Relaxed surfaces of ZnNi3O7 (R-3)

Miller indices refer to the conventional cell with roughly a = 7.5 Å, c = 14.2 Å. A slab's termination, or an adsorbate's site, needn't be the most stable one. Unless it was free, the lattice is the bulk crystal's, which may come from another functional.

A (0001) slab with H2O added as an adsorbate (2 H, 12 Ni, 29 O and 4 Zn atoms), relaxed in r2SCAN+U with the first 14 atoms held:
47
Lattice="7.3716 0 0 -3.6858 6.384 0 0 0 22.1772" pbc="T T F"
Zn 3.678 6.383 6.269
O 5.544 0.345 6.375
O 1.203 1.401 6.376
O 4.289 4.634 6.376
O 3.679 2.127 6.515
O -1.042 3.019 6.497
O 1.58 3.976 6.497
O -0.559 5.768 6.496
Ni 2.631 0.916 7.446
Ni 5.251 1.825 7.446
Ni 0.539 2.731 7.438
Ni 3.154 3.64 7.446
Ni -1.599 4.544 7.437
Ni 1.039 5.489 7.436
O 4.208 0.606 8.398
O -0.553 1.626 8.415
O 2.101 2.426 8.4
O 4.731 3.343 8.401
O -0.007 4.257 8.427
O 2.538 5.084 8.424
O -1.988 6.039 8.433
Zn 3.685 6.377 9.3
Zn -0.018 4.297 10.379
O -0.009 0.034 11.23
O 2.624 0.938 11.243
O 5.25 1.862 11.235
O 0.542 2.633 11.193
O 3.133 3.685 11.235
O -1.746 4.643 11.181
O 1.147 5.611 11.193
Ni 4.2 0.643 12.194
Ni -0.557 1.564 12.197
Ni 2.095 2.464 12.185
Ni 4.716 3.375 12.182
Ni 2.621 5.187 12.199
Ni -2.104 6.123 12.209
O 3.672 2.166 13.125
O 4.225 4.897 13.146
O 5.773 0.314 13.151
O 1.022 1.273 13.153
O -1.219 2.91 13.232
O 1.792 3.947 13.242
O -0.611 6.017 13.26
Zn -0.017 4.297 13.68
H -0.174 2.633 15.547
H 1.263 3.179 15.484
O 0.34 3.452 15.587

A (0001) slab with H2O added as an adsorbate (2 H, 12 Ni, 29 O and 4 Zn atoms), relaxed in r2SCAN+U with the first 14 atoms held:
47
Lattice="7.3716 0 0 -3.6858 6.384 0 0 0 22.1772" pbc="T T F"
Zn 3.678 6.383 6.269
O 5.544 0.345 6.375
O 1.203 1.401 6.376
O 4.289 4.634 6.376
O 3.679 2.127 6.515
O -1.042 3.019 6.497
O 1.58 3.976 6.497
O -0.559 5.768 6.496
Ni 2.631 0.916 7.446
Ni 5.251 1.825 7.446
Ni 0.539 2.731 7.438
Ni 3.154 3.64 7.446
Ni -1.599 4.544 7.437
Ni 1.039 5.489 7.436
O 4.208 0.607 8.399
O -0.56 1.637 8.425
O 2.099 2.428 8.4
O 4.73 3.344 8.4
O -0.008 4.255 8.427
O 2.537 5.087 8.423
O -1.996 6.041 8.425
Zn 3.681 6.382 9.296
Zn -0.019 4.254 10.379
O 2.618 0.894 11.245
O 5.242 1.819 11.236
O 0.54 2.583 11.18
O 3.13 3.642 11.231
O -1.742 4.6 11.193
O 1.141 5.571 11.192
O 3.673 6.379 11.227
Ni 4.193 0.604 12.196
Ni -0.564 1.524 12.194
Ni 2.088 2.425 12.182
Ni 4.71 3.336 12.183
Ni 2.616 5.147 12.195
Ni -2.111 6.081 12.209
O 5.767 0.276 13.147
O 3.661 2.126 13.125
O 4.216 4.858 13.146
O 1.013 1.239 13.151
O -1.226 2.868 13.231
O 1.778 3.911 13.229
O -0.622 5.984 13.268
Zn -0.026 4.262 13.674
H -0.249 2.569 15.47
H 1.202 3.069 15.468
O 0.286 3.371 15.556

A (0001) slab with NH3 added as an adsorbate (3 H, 1 N, 12 Ni, 28 O and 4 Zn atoms), relaxed in r2SCAN+U with the first 14 atoms held:
48
Lattice="7.3716 0 0 -3.6858 6.384 0 0 0 22.1772" pbc="T T F"
Zn 3.678 6.383 6.269
O 5.544 0.345 6.375
O 1.203 1.401 6.376
O 4.289 4.634 6.376
O 3.679 2.127 6.515
O -1.042 3.019 6.497
O 1.58 3.976 6.497
O -0.559 5.768 6.496
Ni 2.631 0.916 7.446
Ni 5.251 1.825 7.446
Ni 0.539 2.731 7.438
Ni 3.154 3.64 7.446
Ni -1.599 4.544 7.437
Ni 1.039 5.489 7.436
O 4.21 0.603 8.4
O -0.549 1.624 8.422
O 2.1 2.426 8.404
O 4.732 3.344 8.403
O -0.005 4.255 8.413
O 2.541 5.087 8.432
O -1.994 6.04 8.441
Zn 3.682 6.381 9.337
Zn 0.015 4.296 10.297
O -0.006 0.022 11.293
O 3.058 3.65 11.342
O 1.12 5.509 11.348
O 2.603 0.972 11.363
O 5.256 1.84 11.387
O 0.426 2.749 11.445
O -1.58 4.639 11.351
Ni 4.208 0.608 12.307
Ni -0.557 1.479 12.344
Ni 2.033 2.462 12.318
Ni 4.742 3.404 12.262
Ni 2.651 5.142 12.32
Ni -2.084 6.135 12.31
Zn 0.008 4.295 13.14
O 4.264 4.885 13.231
O 5.809 0.251 13.283
O 1.023 1.22 13.294
O 3.668 2.167 13.318
O 1.825 3.933 13.434
O -0.612 6.032 13.402
O -1.123 2.794 13.554
H 5.831 2.427 14.356
N 3.729 2.147 14.735
H 3.232 1.287 14.975
H 3.154 2.949 15.001

A (0001) slab with NH3 added as an adsorbate (3 H, 1 N, 12 Ni, 28 O and 4 Zn atoms), relaxed in r2SCAN+U with the first 14 atoms held:
48
Lattice="7.3716 0 0 -3.6858 6.384 0 0 0 22.1772" pbc="T T F"
Zn 3.678 6.383 6.269
O 5.544 0.345 6.375
O 1.203 1.401 6.376
O 4.289 4.634 6.376
O 3.679 2.127 6.515
O -1.042 3.019 6.497
O 1.58 3.976 6.497
O -0.559 5.768 6.496
Ni 2.631 0.916 7.446
Ni 5.251 1.825 7.446
Ni 0.539 2.731 7.438
Ni 3.154 3.64 7.446
Ni -1.599 4.544 7.437
Ni 1.039 5.489 7.436
O 4.208 0.608 8.4
O -0.56 1.638 8.425
O 2.099 2.428 8.4
O 4.73 3.344 8.399
O -0.007 4.255 8.428
O 2.536 5.086 8.424
O -1.997 6.042 8.424
Zn 7.363 -0.001 9.295
Zn 0.003 4.256 10.383
O 0.001 0.007 11.226
O 2.646 0.901 11.223
O 5.282 1.837 11.243
O 0.565 2.585 11.184
O 3.168 3.645 11.23
O -1.724 4.602 11.181
O 1.175 5.577 11.171
Ni 4.22 0.609 12.176
Ni -0.532 1.532 12.207
Ni 2.12 2.425 12.174
Ni 4.745 3.344 12.192
Ni 2.639 5.147 12.189
Ni -2.087 6.089 12.188
O 1.05 1.237 13.143
O 3.692 2.123 13.121
O 4.243 4.871 13.145
O 5.783 0.27 13.152
O 1.802 3.9 13.216
O -0.597 5.976 13.213
O -1.188 2.875 13.263
Zn 0.004 4.247 13.723
H 1.182 5.676 15.317
N 0.57 4.912 15.597
H 1.114 4.256 16.143
H -0.173 5.295 16.167

A (0001) slab (12 Ni, 28 O and 4 Zn atoms), relaxed in r2SCAN+U with the first 14 atoms held:
44
Lattice="7.3716 0 0 -3.6858 6.384 0 0 0 22.1772" pbc="T T F"
Zn 3.678 6.383 6.269
O 5.544 0.345 6.375
O 1.203 1.401 6.376
O 4.289 4.634 6.376
O 3.679 2.127 6.515
O -1.042 3.019 6.497
O 1.58 3.976 6.497
O -0.559 5.768 6.496
Ni 2.631 0.916 7.446
Ni 5.251 1.825 7.446
Ni 0.539 2.731 7.438
Ni 3.154 3.64 7.446
Ni -1.599 4.544 7.437
Ni 1.039 5.489 7.436
O 4.208 0.607 8.4
O -0.558 1.636 8.426
O 2.099 2.428 8.4
O 4.73 3.345 8.4
O -0.007 4.255 8.424
O 2.537 5.088 8.424
O -1.999 6.041 8.425
Zn 3.679 6.383 9.311
Zn -0.004 4.257 10.359
O 7.368 0.001 11.246
O 0.548 2.62 11.244
O -1.698 4.599 11.244
O 1.138 5.552 11.245
O 2.631 0.912 11.27
O 5.262 1.828 11.27
O 3.153 3.648 11.27
Ni 4.207 0.616 12.224
Ni -0.55 1.524 12.231
Ni 2.11 2.431 12.224
Ni 4.73 3.34 12.224
Ni 2.636 5.151 12.232
Ni -2.098 6.097 12.233
O 5.781 0.28 13.173
O 1.031 1.237 13.173
O 3.682 2.13 13.155
O 4.235 4.872 13.173
O -1.214 2.855 13.293
O 1.816 3.911 13.295
O -0.614 6.007 13.295
Zn -0.003 4.258 13.404
